Relaxed structures from a DFT study of gaseous SnHI3; name: hydridotriiodotin

They can include metastable forms and fragments. An ion may have rearranged or come apart. Learned potentials proposed many of the starting structures.

The neutral form of SnHI3 (1 H, 3 I and 1 Sn atoms, singlet), relaxed in ωB97X-D3(BJ):
5
pbc="F F F"
Sn 0.204 0.037 -0.028
H 1.854 0.342 -0.252
I -0.869 -0.865 -2.243
I -1.044 2.235 0.667
I -0.144 -1.75 1.857

The cation of SnHI3 (1 H, 3 I and 1 Sn atoms, charge +1, doublet), relaxed in ωB97X-D3(BJ):
5
pbc="F F F"
Sn 0.356 -0.006 -0.309
H 1.997 0.356 -0.309
I -0.849 -0.86 -2.402
I -1.088 1.766 1.089
I -0.416 -1.257 1.93

The anion of SnHI3 (1 H, 3 I and 1 Sn atoms, charge -1, doublet), relaxed in ωB97X-D3(BJ):
5
pbc="F F F"
Sn -0.142 -0.028 0.026
H 1.546 0.274 -0.221
I -0.702 -0.944 -2.578
I -0.86 2.616 0.677
I 0.159 -1.919 2.096
